Relaxed structures from a DFT study of Sn on Ta's site at the top of the slip by 1/2[1-11] on (110) in Ta (Im-3m)

They can include metastable forms and reference structures, such as a clean host or a free molecule. Learned potentials proposed many of the starting structures, and made any amorphous part.

A guest at one site (SnTa107), relaxed in r2SCAN with the slip held:
108
Lattice="7.6326 -5.3971 0 1.9081 10.7941 0 -1.4311 0 21.1746" pbc="T T T"
Ta 5.723 -4.044 1.085
Ta 1.91 -1.353 1.085
Ta 4.772 -1.352 1.098
Ta 7.629 -1.35 1.094
Ta 0.953 1.349 1.073
Ta 3.817 1.342 1.088
Ta 6.68 1.349 1.087
Ta 2.861 4.049 1.088
Ta 5.721 4.05 1.086
Ta 8.586 4.052 1.072
Ta 1.913 6.75 1.094
Ta 4.77 6.746 1.1
Ta 3.819 -2.7 3.428
Ta 6.68 -2.702 3.443
Ta 0 0 3.395
Ta 2.861 -0.006 3.433
Ta 5.724 -0.004 3.443
Ta 1.923 2.722 3.389
Ta 4.77 2.699 3.424
Ta 7.614 2.677 3.39
Ta 0.953 5.398 3.435
Ta 3.814 5.401 3.444
Ta 6.681 5.402 3.428
Ta 2.864 8.1 3.44
Ta 0.997 1.395 5.644
Ta 8.545 4.005 5.641
Ta 5.726 -4.043 5.748
Ta 1.906 -1.354 5.746
Ta 3.828 1.347 5.747
Ta 5.713 4.05 5.744
Ta 4.768 -1.355 5.771
Ta 7.63 -1.348 5.771
Ta 6.682 1.355 5.757
Ta 2.856 4.041 5.755
Ta 1.911 6.744 5.767
Ta 4.773 6.751 5.772
Sn 0.004 -0.006 7.977
Ta 3.816 -2.701 8.131
Ta 6.68 -2.644 8.127
Ta 2.926 -0.023 8.087
Ta 5.735 0.029 8.131
Ta 1.909 2.673 8.099
Ta 4.77 2.701 8.092
Ta 7.632 2.731 8.096
Ta 0.95 5.401 8.128
Ta 3.801 5.371 8.128
Ta 6.617 5.418 8.083
Ta 2.862 8.036 8.12
Ta 5.258 -2.72 10.602
Ta 1.427 0.042 10.552
Ta 4.276 -0.01 10.601
Ta 7.144 -0.003 10.607
Ta 3.344 2.704 10.591
Ta 6.204 2.686 10.588
Ta 0.49 2.764 10.616
Ta 2.399 5.391 10.606
Ta 5.266 5.407 10.596
Ta 8.106 5.366 10.553
Ta 1.42 8.027 10.608
Ta 4.28 8.125 10.598
Ta 3.337 -1.351 12.941
Ta 6.198 -1.356 12.948
Ta -0.486 1.337 12.916
Ta 2.382 1.346 12.933
Ta 5.241 1.352 12.935
Ta 1.431 4.05 12.946
Ta 4.299 4.049 12.933
Ta 7.157 4.05 12.928
Ta 0.477 6.746 12.944
Ta 6.206 6.746 12.94
Ta 3.341 6.755 12.946
Ta 2.395 9.453 12.915
Ta 0.477 2.69 15.245
Ta 6.201 2.7 15.248
Ta 5.246 5.401 15.249
Ta 8.112 5.399 15.246
Ta 1.432 8.102 15.247
Ta 5.248 -2.705 15.255
Ta 1.429 -0.001 15.251
Ta 4.295 -0.003 15.251
Ta 7.157 -0.004 15.257
Ta 3.344 2.698 15.251
Ta 2.383 5.399 15.256
Ta 4.288 8.103 15.256
Ta 6.203 -1.35 17.596
Ta 3.342 -1.348 17.594
Ta -0.472 1.349 17.588
Ta 2.392 1.353 17.59
Ta 5.25 1.35 17.594
Ta 1.428 4.047 17.594
Ta 4.29 4.048 17.592
Ta 7.151 4.046 17.586
Ta 0.474 6.745 17.595
Ta 3.337 6.748 17.596
Ta 6.201 6.745 17.59
Ta 2.384 9.444 17.589
Ta 5.249 -2.698 19.927
Ta 1.432 0.001 19.921
Ta 4.294 -0.003 19.936
Ta 7.157 0.001 19.928
Ta 0.478 2.698 19.923
Ta 3.339 2.697 19.926
Ta 6.202 2.7 19.92
Ta 2.384 5.398 19.935
Ta 5.245 5.397 19.924
Ta 8.108 5.397 19.918
Ta 1.431 8.096 19.925
Ta 4.293 8.096 19.934

A guest at one site (SnTa107), relaxed in r2SCAN with the slip held:
108
Lattice="7.6326 -5.3971 0 1.9081 10.7941 0 -1.4311 0 21.1746" pbc="T T T"
Ta 5.729 -4.044 1.096
Ta 4.768 -1.35 1.063
Ta 7.631 -1.352 1.095
Ta 1.908 -1.347 1.098
Ta 0.955 1.349 1.083
Ta 3.811 1.346 1.094
Ta 6.68 1.351 1.09
Ta 5.725 4.05 1.09
Ta 8.577 4.031 1.06
Ta 2.874 4.064 1.061
Ta 1.908 6.744 1.087
Ta 4.77 6.745 1.093
Ta -0.024 -0.043 3.349
Ta 1.936 2.74 3.348
Ta 3.818 -2.7 3.436
Ta 6.682 -2.698 3.421
Ta 2.864 -0.001 3.421
Ta 5.721 0.001 3.434
Ta 4.775 2.697 3.425
Ta 7.638 2.71 3.433
Ta 0.945 5.403 3.426
Ta 3.808 5.387 3.432
Ta 6.673 5.401 3.427
Ta 2.868 8.088 3.427
Ta 5.654 -4.045 5.75
Ta 1.939 -1.407 5.75
Ta 4.77 -1.35 5.749
Ta 3.887 1.346 5.747
Sn 0.953 1.353 5.744
Ta 7.599 -1.29 5.751
Ta 6.69 1.363 5.753
Ta 2.857 4.036 5.76
Ta 5.726 4.047 5.751
Ta 8.592 4.058 5.761
Ta 1.91 6.746 5.751
Ta 4.76 6.732 5.755
Ta 3.823 -2.684 8.089
Ta 6.679 -2.701 8.111
Ta 2.859 0.001 8.109
Ta 5.725 -0.013 8.087
Ta 4.771 2.687 8.107
Ta 7.641 2.715 8.095
Ta 0.944 5.41 8.102
Ta 3.809 5.381 8.097
Ta 6.67 5.405 8.108
Ta 2.876 8.087 8.101
Ta -0.027 -0.061 8.156
Ta 1.932 2.759 8.159
Ta 5.248 -2.698 10.584
Ta 1.425 -0.007 10.588
Ta 4.294 0.003 10.578
Ta 7.153 -0.001 10.583
Ta 0.48 2.703 10.591
Ta 3.354 2.699 10.617
Ta 6.212 2.702 10.578
Ta 2.38 5.386 10.583
Ta 5.238 5.394 10.583
Ta 8.089 5.398 10.616
Ta 1.44 8.104 10.581
Ta 4.299 8.097 10.583
Ta 3.341 -1.35 12.931
Ta 6.202 -1.345 12.931
Ta 2.381 1.341 12.944
Ta -0.473 1.356 12.942
Ta 5.243 1.352 12.925
Ta 1.432 4.045 12.935
Ta 7.156 4.042 12.939
Ta 4.291 4.052 12.943
Ta 0.479 6.746 12.927
Ta 3.338 6.746 12.929
Ta 6.207 6.746 12.928
Ta 2.384 9.446 12.937
Ta 5.246 -2.696 15.246
Ta 4.293 0.001 15.246
Ta 7.158 0.004 15.245
Ta 4.293 8.095 15.245
Ta 1.429 -0.004 15.251
Ta 0.477 2.701 15.254
Ta 3.342 2.7 15.253
Ta 6.203 2.697 15.253
Ta 2.385 5.396 15.253
Ta 5.245 5.396 15.251
Ta 8.108 5.397 15.25
Ta 1.431 8.092 15.25
Ta 3.338 -1.349 17.59
Ta 6.206 -1.349 17.587
Ta -0.481 1.348 17.59
Ta 5.249 1.348 17.595
Ta 2.384 1.35 17.588
Ta 1.435 4.047 17.59
Ta 4.294 4.049 17.589
Ta 7.155 4.047 17.586
Ta 0.479 6.745 17.585
Ta 3.34 6.749 17.593
Ta 6.2 6.747 17.586
Ta 2.381 9.444 17.591
Ta 5.244 -2.696 19.926
Ta 1.434 -0.002 19.926
Ta 4.293 0 19.926
Ta 7.15 -0.005 19.927
Ta 0.477 2.693 19.918
Ta 3.342 2.694 19.928
Ta 6.204 2.7 19.924
Ta 2.384 5.395 19.926
Ta 5.247 5.404 19.928
Ta 8.11 5.4 19.917
Ta 1.434 8.099 19.929
Ta 4.292 8.098 19.928

A guest at one site (SnTa107), relaxed in r2SCAN with the slip held:
108
Lattice="7.6326 -5.3971 0 1.9081 10.7941 0 -1.4311 0 21.1746" pbc="T T T"
Ta 0.984 1.392 1.015
Ta 8.559 4.005 1.013
Ta 5.728 -4.046 1.084
Ta 1.907 -1.352 1.084
Ta 4.765 -1.351 1.091
Ta 7.624 -1.343 1.085
Ta 3.819 1.345 1.085
Ta 6.683 1.356 1.085
Ta 2.857 4.041 1.086
Ta 5.722 4.053 1.086
Ta 1.915 6.738 1.085
Ta 4.774 6.748 1.092
Ta 3.816 -2.698 3.426
Ta 6.656 -2.625 3.431
Sn 0 -0.003 3.411
Ta 2.931 0.003 3.428
Ta 5.733 0.019 3.432
Ta 1.912 2.703 3.431
Ta 4.771 2.698 3.433
Ta 7.629 2.695 3.432
Ta 0.955 5.397 3.434
Ta 3.806 5.378 3.43
Ta 6.609 5.396 3.431
Ta 2.885 8.022 3.431
Ta 4.775 -1.351 5.742
Ta 4.768 6.749 5.742
Ta 5.721 -4.046 5.754
Ta 1.909 -1.35 5.757
Ta 7.631 -1.351 5.759
Ta 3.823 1.342 5.759
Ta 0.979 1.378 5.814
Ta 6.686 1.356 5.758
Ta 2.857 4.04 5.757
Ta 8.556 4.02 5.818
Ta 5.719 4.053 5.759
Ta 1.911 6.748 5.761
Ta 3.818 -2.701 8.115
Ta 6.683 -2.703 8.097
Ta 0.001 0.003 8.109
Ta 2.862 -0.017 8.094
Ta 5.726 -0.001 8.098
Ta 1.921 2.696 8.126
Ta 4.769 2.696 8.106
Ta 7.617 2.703 8.128
Ta 0.954 5.399 8.1
Ta 3.814 5.396 8.097
Ta 6.68 5.411 8.089
Ta 2.858 8.103 8.1
Ta 5.249 -2.7 10.583
Ta 1.429 0 10.589
Ta 4.291 0.002 10.579
Ta 7.156 -0.002 10.585
Ta 0.473 2.696 10.588
Ta 3.34 2.705 10.592
Ta 6.2 2.694 10.592
Ta 2.385 5.4 10.584
Ta 5.25 5.397 10.577
Ta 8.112 5.394 10.584
Ta 1.436 8.096 10.591
Ta 4.291 8.098 10.585
Ta 3.342 -1.347 12.931
Ta 6.202 -1.348 12.932
Ta -0.477 1.349 12.931
Ta 5.25 1.349 12.934
Ta 2.387 1.351 12.934
Ta 1.43 4.047 12.935
Ta 4.29 4.049 12.931
Ta 7.155 4.048 12.932
Ta 0.476 6.744 12.935
Ta 3.34 6.745 12.931
Ta 6.199 6.746 12.929
Ta 2.387 9.444 12.931
Ta 5.25 -2.698 15.246
Ta 1.43 0.001 15.244
Ta 4.295 0 15.25
Ta 7.158 0.001 15.246
Ta 0.479 2.698 15.246
Ta 3.339 2.698 15.246
Ta 6.201 2.698 15.245
Ta 5.245 5.396 15.243
Ta 8.105 5.397 15.246
Ta 1.429 8.095 15.247
Ta 4.294 8.096 15.248
Ta 2.386 5.397 15.252
Ta 3.342 -1.351 17.59
Ta 6.199 -1.353 17.592
Ta -0.479 1.345 17.582
Ta 2.385 1.342 17.591
Ta 5.248 1.351 17.588
Ta 1.43 4.046 17.589
Ta 4.292 4.054 17.59
Ta 7.155 4.051 17.582
Ta 3.34 6.75 17.59
Ta 6.2 6.748 17.587
Ta 0.481 6.75 17.592
Ta 2.387 9.443 17.587
Ta 5.246 -2.703 19.933
Ta 1.426 -0.006 19.932
Ta 4.292 0.002 19.929
Ta 7.154 0.001 19.927
Ta 0.488 2.714 19.899
Ta 3.338 2.698 19.925
Ta 6.19 2.685 19.899
Ta 2.385 5.395 19.931
Ta 5.254 5.401 19.933
Ta 8.11 5.398 19.921
Ta 1.434 8.101 19.935
Ta 4.294 8.093 19.904

A guest at one site (SnTa107), relaxed in r2SCAN with the slip held:
108
Lattice="7.6326 -5.3971 0 1.9081 10.7941 0 -1.4311 0 21.1746" pbc="T T T"
Ta 5.648 -4.046 1.09
Ta 4.77 -1.349 1.092
Ta 7.604 -1.274 1.09
Sn 0.953 1.35 1.093
Ta 3.893 1.349 1.086
Ta 6.692 1.371 1.091
Ta 2.861 4.049 1.089
Ta 5.725 4.048 1.089
Ta 8.59 4.047 1.088
Ta 1.907 6.745 1.088
Ta 4.758 6.724 1.091
Ta 3.844 9.368 1.087
Ta 3.819 -2.696 3.431
Ta 6.678 -2.698 3.439
Ta 2.861 -0.001 3.436
Ta 5.723 -0.001 3.429
Ta 4.774 2.695 3.435
Ta 7.639 2.707 3.434
Ta 0.947 5.403 3.436
Ta 3.811 5.391 3.433
Ta 6.675 5.401 3.438
Ta 2.87 8.09 3.435
Ta -0.028 -0.041 3.503
Ta 1.936 2.736 3.504
Ta 5.729 -4.046 5.748
Ta 7.629 -1.356 5.746
Ta 1.911 -1.344 5.748
Ta 6.677 1.35 5.748
Ta 3.813 1.35 5.746
Ta 4.772 6.745 5.749
Ta 4.769 -1.348 5.773
Ta 0.953 1.349 5.757
Ta 5.726 4.048 5.754
Ta 8.579 4.032 5.781
Ta 2.87 4.063 5.78
Ta 1.908 6.745 5.751
Ta 3.815 -2.697 8.102
Ta 6.68 -2.7 8.102
Ta 0.006 -0.001 8.105
Ta 2.865 0.003 8.1
Ta 5.721 -0.003 8.101
Ta 1.908 2.701 8.108
Ta 4.77 2.698 8.099
Ta 7.632 2.701 8.102
Ta 0.945 5.395 8.098
Ta 3.815 5.395 8.103
Ta 6.682 5.399 8.098
Ta 2.866 8.095 8.097
Ta 5.247 -2.699 10.582
Ta 1.432 0.001 10.584
Ta 4.292 -0.001 10.584
Ta 7.157 -0.001 10.581
Ta 0.476 2.698 10.584
Ta 3.345 2.699 10.585
Ta 6.202 2.7 10.584
Ta 2.384 5.395 10.585
Ta 5.247 5.398 10.581
Ta 8.109 5.398 10.584
Ta 1.429 8.094 10.586
Ta 4.291 8.096 10.58
Ta 3.339 -1.35 12.929
Ta 6.206 -1.35 12.929
Ta 2.385 1.349 12.929
Ta 5.25 1.347 12.933
Ta -0.478 1.35 12.93
Ta 1.436 4.048 12.928
Ta 4.294 4.048 12.927
Ta 7.153 4.046 12.925
Ta 0.477 6.745 12.926
Ta 3.337 6.749 12.93
Ta 6.2 6.747 12.927
Ta 2.381 9.446 12.928
Ta 5.244 -2.697 15.246
Ta 1.432 -0.002 15.246
Ta 4.294 -0.001 15.245
Ta 7.153 -0.003 15.249
Ta 0.476 2.695 15.241
Ta 3.341 2.696 15.248
Ta 6.204 2.698 15.246
Ta 2.385 5.397 15.247
Ta 5.247 5.401 15.247
Ta 8.109 5.4 15.239
Ta 1.434 8.099 15.249
Ta 4.292 8.096 15.246
Ta 3.339 -1.35 17.565
Ta 6.199 -1.353 17.597
Ta -0.476 1.349 17.584
Ta 2.381 1.346 17.595
Ta 5.245 1.351 17.592
Ta 4.293 4.048 17.589
Ta 7.148 4.036 17.563
Ta 1.44 4.059 17.562
Ta 0.476 6.746 17.588
Ta 3.34 6.746 17.593
Ta 6.207 6.749 17.595
Ta 2.388 9.449 17.595
Ta 5.246 -2.696 19.923
Ta 1.437 -0.004 19.921
Ta 4.291 -0.002 19.932
Ta 7.147 0.005 19.922
Ta 0.503 2.736 19.854
Ta 3.342 2.694 19.921
Ta 6.206 2.709 19.924
Ta 2.378 5.388 19.924
Ta 5.243 5.402 19.923
Ta 8.085 5.361 19.853
Ta 1.438 8.091 19.921
Ta 4.296 8.095 19.933

A guest at one site (SnTa107), relaxed in r2SCAN with the slip held:
108
Lattice="7.6326 -5.3971 0 1.9081 10.7941 0 -1.4311 0 21.1746" pbc="T T T"
Ta 5.73 -4.046 1.09
Ta 4.771 -1.353 1.096
Ta 7.63 -1.351 1.087
Ta 6.681 1.341 1.096
Ta 0.951 1.356 1.095
Ta 5.718 4.035 1.094
Ta 2.856 4.053 1.095
Ta 8.582 4.053 1.097
Ta 4.779 6.742 1.096
Ta 1.916 6.758 1.093
Ta 3.843 1.386 1.165
Ta 3.786 9.409 1.163
Ta 3.82 -2.695 3.428
Ta 0.004 0.006 3.426
Ta 2.862 0 3.438
Ta 5.719 -0.006 3.427
Ta 1.906 2.696 3.427
Ta 7.632 2.697 3.437
Ta 0.954 5.401 3.429
Ta 3.817 5.398 3.434
Ta 6.679 5.394 3.432
Ta 6.68 -2.698 3.458
Ta 4.778 2.712 3.459
Ta 2.854 8.082 3.457
Ta 5.722 -4.051 5.753
Ta 4.773 -1.352 5.752
Ta 1.909 -1.343 5.758
Ta 7.635 -1.35 5.751
Ta 3.815 1.346 5.761
Ta 6.68 1.342 5.753
Ta 0.95 1.352 5.752
Ta 2.859 4.045 5.751
Ta 5.724 4.045 5.755
Ta 8.585 4.052 5.752
Ta 1.909 6.75 5.754
Ta 4.776 6.752 5.751
Ta 3.815 -2.698 8.101
Ta 6.679 -2.7 8.097
Ta 0 0.003 8.1
Ta 2.865 0.003 8.101
Ta 5.728 -0.001 8.101
Ta 1.909 2.7 8.101
Ta 4.768 2.694 8.103
Ta 7.632 2.696 8.101
Ta 0.957 5.396 8.095
Ta 3.815 5.398 8.102
Ta 6.675 5.394 8.098
Ta 2.862 8.101 8.1
Ta 5.247 -2.697 10.583
Ta 1.428 -0.003 10.579
Ta 4.293 -0.003 10.581
Ta 7.159 0.003 10.583
Ta 0.478 2.698 10.58
Ta 3.34 2.693 10.58
Ta 6.202 2.701 10.579
Ta 2.387 5.396 10.578
Ta 5.244 5.398 10.585
Ta 8.106 5.398 10.58
Ta 1.434 8.1 10.577
Ta 4.293 8.094 10.579
Ta 3.343 -1.352 12.929
Ta 6.204 -1.346 12.927
Ta 2.384 1.343 12.923
Ta 5.25 1.345 12.928
Ta -0.48 1.352 12.928
Ta 1.426 4.042 12.929
Ta 4.292 4.044 12.927
Ta 7.154 4.055 12.928
Ta 0.478 6.75 12.925
Ta 3.342 6.749 12.93
Ta 6.199 6.747 12.929
Ta 2.387 9.448 12.92
Ta 5.246 -2.699 15.222
Ta 1.432 0 15.242
Ta 7.155 0.003 15.249
Ta 3.348 2.712 15.223
Ta 6.202 2.7 15.243
Ta 2.384 5.396 15.246
Ta 1.424 8.082 15.221
Ta 4.29 -0.006 15.254
Ta 0.474 2.695 15.253
Ta 5.248 5.393 15.251
Ta 8.115 5.403 15.253
Ta 4.296 8.099 15.253
Ta 2.415 1.385 17.517
Ta 2.359 9.408 17.515
Ta 3.342 -1.356 17.585
Ta 6.196 -1.351 17.59
Ta 5.252 1.345 17.583
Ta -0.477 1.353 17.584
Ta 4.285 4.036 17.587
Ta 1.423 4.052 17.585
Ta 7.153 4.056 17.584
Ta 3.345 6.741 17.585
Ta 6.204 6.748 17.593
Ta 0.483 6.759 17.586
Ta 5.247 -2.699 19.927
Sn 1.431 0 19.927
Ta 4.371 -0.002 19.926
Ta 7.169 0.022 19.925
Ta 3.335 2.695 19.927
Ta 6.201 2.699 19.927
Ta 0.448 2.778 19.927
Ta 2.385 5.397 19.927
Ta 5.234 5.375 19.93
Ta 8.032 5.399 19.929
Ta 4.323 8.017 19.928
Ta 1.435 8.1 19.928
